Relaxed structures: Pm-3m CsPbCl3(100) on P4mm BaTiO3(100)

1 cell of CsPbCl3(100) on 2 of BaTiO3(100), with [001] along [011]; the film is strained by +1.5% and +0.0% in the plane and −0.1% along its normal. The learned potential PET-MAD placed the film on the substrate, for up to three pairs of terminations. DFT then relaxed up to 6 Å on each side of the interface, with the rest of the substrate held and the rest of the film rigid, and the same atoms of each slab alone.

The interface (10 Ba, 12 Cl, 4 Cs, 30 O, 4 Pb and 10 Ti atoms), relaxed in r2SCAN+rVV10:
70
Lattice="3.9762 4.0379 0 -3.9762 4.0379 0 0 0 53.76" pbc="T T F"
Ba 0.01 0.02 7.136
Ba 0.01 4.058 7.136
O -1.995 6.006 7.091
O 1.981 6.006 7.091
O -0.008 1.98 9.002
Ti -1.972 2.074 8.984
Ti 2.004 2.074 8.984
O -1.99 3.969 8.994
O 1.986 3.969 8.994
O -0.008 6.018 9.002
Ba 0.004 0.014 11.041
Ba 0.004 4.052 11.041
O -1.99 6.01 11.031
O 1.986 6.01 11.031
O 0 1.974 13.002
Ti -1.988 2.087 13.002
Ti 1.988 2.087 13.002
O -1.988 3.953 13.002
O 1.988 3.953 13.002
O 0 6.012 13.002
Ba 0 0.013 14.99
Ba 0 4.051 14.99
O -1.988 6.012 14.99
O 1.988 6.012 14.99
O 0 1.974 16.978
Ti -1.988 2.087 16.978
Ti 1.988 2.087 16.978
O -1.988 3.953 16.978
O 1.988 3.953 16.978
O 0 6.012 16.978
Ba 0 0.013 18.966
Ba 0 4.051 18.966
O -1.988 6.012 18.966
O 1.988 6.012 18.966
Ti -2.051 2.099 20.945
Ti 1.928 2.098 20.946
O -1.975 3.942 20.948
O 0.041 6.008 20.947
O 0.042 1.967 20.957
O 2.006 3.942 20.954
Ba -0.021 4.05 22.95
O -1.954 5.998 22.941
O 2.003 6.01 22.944
Ba 3.953 4.054 23.007
O 0.066 1.992 24.896
Ti -2.067 2.106 24.871
Ti 1.901 2.111 24.866
O -1.929 3.915 24.923
O 1.986 3.918 24.9
O 0.07 5.945 24.934
Pb -0.01 4.043 26.863
Cl 2.084 5.939 27.407
Cl -1.982 6.004 27.418
Cl 0.009 4.029 29.73
Cs 0.051 7.976 29.906
Pb 0.038 3.983 32.53
Cl -1.95 6.002 32.53
Cl 2.026 6.002 32.53
Cl 0.038 3.983 35.341
Cs 0.038 8.021 35.341
Pb 0.038 3.983 38.152
Cl -1.95 6.002 38.152
Cl 2.026 6.002 38.152
Cl 0.038 3.983 40.963
Cs 0.038 8.021 40.963
Cl -1.963 5.997 43.753
Cl 2.02 6.012 43.757
Pb 0.032 3.991 43.887
Cs 0.037 8.024 46.093
Cl 0.015 3.982 46.647

The strained slab of Pm-3m CsPbCl3(100) alone (12 Cl, 4 Cs and 4 Pb atoms), relaxed in r2SCAN+rVV10:
20
Lattice="3.9762 4.0379 0 -3.9762 4.0379 0 0 0 33.6" pbc="T T F"
Pb 0.052 3.988 7.002
Cl -1.925 1.973 7.357
Cl -1.925 5.993 7.356
Cl 0.076 3.986 9.653
Cs 0.055 8.016 9.655
Cl -1.936 1.979 12.51
Pb 0.052 3.998 12.51
Cl -1.936 6.016 12.51
Cs -3.924 3.998 15.321
Cl 0.052 3.998 15.321
Cl -1.936 1.979 18.132
Pb 0.052 3.998 18.132
Cl -1.936 6.016 18.132
Cs -3.924 3.998 20.943
Cl 0.052 3.998 20.943
Cl -1.942 1.988 23.736
Cl -1.949 6.011 23.732
Pb 0.046 4.005 23.866
Cs -3.925 4 26.073
Cl 0.029 3.996 26.626

The interface (10 Ba, 12 Cl, 4 Cs, 30 O, 4 Pb and 10 Ti atoms), relaxed in r2SCAN+rVV10:
70
Lattice="3.9762 4.0379 0 -3.9762 4.0379 0 0 0 53.76" pbc="T T F"
O 0.096 1.929 6.709
O -1.941 3.887 6.731
O 2.035 3.887 6.731
O 0.096 5.967 6.709
Ti -2.064 2.096 6.841
Ti 1.912 2.096 6.841
Ba -0.019 4.047 8.642
Ba 3.957 4.047 8.642
O -1.966 6.004 8.721
O 2.011 6.004 8.721
O 0.048 1.962 10.709
Ti -2.057 2.101 10.726
Ti 1.919 2.101 10.726
O -1.969 3.935 10.711
O 2.007 3.935 10.711
O 0.048 6 10.709
Ba 0 0.013 12.694
Ba 0 4.051 12.694
O -1.988 6.012 12.694
O 1.988 6.012 12.694
O 0 1.974 14.682
Ti -1.988 2.087 14.682
Ti 1.988 2.087 14.682
O -1.988 3.953 14.682
O 1.988 3.953 14.682
O 0 6.012 14.682
Ba 0 0.013 16.671
Ba 0 4.051 16.671
O -1.988 6.012 16.671
O 1.988 6.012 16.671
O 0 1.974 18.659
Ti -1.988 2.087 18.659
Ti 1.988 2.087 18.659
O -1.988 3.953 18.659
O 1.988 3.953 18.659
O 0 6.012 18.659
Ba -0.002 0.012 20.629
Ba -0.001 4.05 20.629
O -1.986 6.006 20.613
O 1.99 6.016 20.664
Ti -1.997 2.075 22.63
O -0.013 1.979 22.656
Ti 1.976 2.085 22.694
O -1.985 3.944 22.656
O 1.991 3.984 22.66
O 0.028 6.017 22.655
O -1.982 5.999 24.513
Ba 0.001 0.01 24.554
Ba -0.005 4.051 24.555
O 1.992 6.026 24.729
Pb -1.974 2.024 27.249
Cl -3.972 4.04 27.698
Cl 0.031 4.049 27.699
Cl -1.966 2.045 30.106
Cs -1.945 6.053 30.263
Pb -1.95 2.032 32.907
Cl -3.938 4.051 32.907
Cl 0.038 4.051 32.907
Cl -1.95 2.032 35.718
Cs -1.95 6.07 35.718
Pb -1.95 2.032 38.529
Cl -3.938 4.051 38.529
Cl 0.038 4.051 38.529
Cl -1.95 2.032 41.34
Cs -1.95 6.07 41.34
Cl -3.951 4.046 44.13
Cl 0.032 4.061 44.133
Pb -1.956 2.04 44.264
Cs -1.951 6.073 46.47
Cl -1.973 2.03 47.024

The interface (10 Ba, 12 Cl, 4 Cs, 30 O, 4 Pb and 10 Ti atoms), relaxed in r2SCAN+rVV10:
70
Lattice="3.9762 4.0379 0 -3.9762 4.0379 0 0 0 53.76" pbc="T T F"
O -1.995 6.006 6.938
O 1.981 6.006 6.938
Ba 0.01 0.02 6.983
Ba 0.01 4.058 6.983
O -0.008 1.98 8.848
Ti -1.972 2.074 8.831
Ti 2.004 2.074 8.831
O -1.99 3.969 8.841
O 1.986 3.969 8.841
O -0.008 6.018 8.848
Ba 0.004 0.014 10.888
Ba 0.004 4.052 10.888
O -1.99 6.01 10.878
O 1.986 6.01 10.878
O 0 1.974 12.848
Ti -1.988 2.087 12.848
Ti 1.988 2.087 12.848
O -1.988 3.953 12.848
O 1.988 3.953 12.848
O 0 6.012 12.848
Ba 0 0.013 14.836
Ba 0 4.051 14.836
O -1.988 6.012 14.836
O 1.988 6.012 14.836
O 0 1.974 16.825
Ti -1.988 2.087 16.825
Ti 1.988 2.087 16.825
O -1.988 3.953 16.825
O 1.988 3.953 16.825
O 0 6.012 16.825
Ba 0 0.013 18.813
Ba 0 4.051 18.813
O -1.988 6.012 18.813
O 1.988 6.012 18.813
O 0.043 1.966 20.791
Ti -2.05 2.1 20.762
Ti 1.921 2.102 20.811
O -1.971 3.939 20.805
O 2.005 3.94 20.791
O 0.045 6.004 20.809
O -1.989 6.026 22.82
O 2.04 5.979 22.758
Ba 3.953 4.043 22.863
Ba -0.015 4.051 22.86
Ti -2.063 2.107 24.598
O -1.951 3.888 24.706
O 0.113 5.981 24.728
Ti 1.902 2.096 24.767
O 0.063 1.925 24.861
O 2.034 3.899 24.851
Cl -1.633 5.631 27.267
Cs 3.06 4.86 27.709
Pb -1.087 5.075 30.037
Cl 0.98 7.012 30.128
Cl 0.937 3.02 30.387
Cl -1.084 5.072 32.824
Cs 2.892 5.072 32.824
Cl 0.904 3.053 35.635
Pb -1.084 5.072 35.635
Cl 0.904 7.091 35.635
Cl -1.084 5.072 38.446
Cs 2.892 5.072 38.446
Cl 0.904 3.053 41.257
Pb -1.084 5.072 41.257
Cl 0.904 7.091 41.257
Cl -1.081 5.064 44.127
Cs 2.895 5.059 44.105
Cl 0.901 3.038 46.419
Cl 0.906 7.092 46.416
Pb -1.087 5.07 46.792

The strained slab of Pm-3m CsPbCl3(100) alone (12 Cl, 4 Cs and 4 Pb atoms), relaxed in r2SCAN+rVV10:
20
Lattice="3.9762 4.0379 0 -3.9762 4.0379 0 0 0 33.6" pbc="T T F"
Cl -1.194 5.207 7
Cs 3.03 4.912 7.57
Pb -1.048 5.037 9.758
Cl 1.004 6.989 9.85
Cl 0.941 3.006 9.882
Cl -1.08 5.067 12.66
Cs 2.897 5.067 12.66
Cl 0.908 3.049 15.471
Pb -1.08 5.067 15.471
Cl 0.908 7.086 15.471
Cl -1.08 5.067 18.282
Cs 2.897 5.067 18.282
Cl 0.908 3.049 21.093
Pb -1.08 5.067 21.093
Cl 0.908 7.086 21.093
Cs 2.9 5.055 23.94
Cl -1.076 5.059 23.962
Cl 0.905 3.034 26.254
Cl 0.911 7.088 26.251
Pb -1.082 5.066 26.627
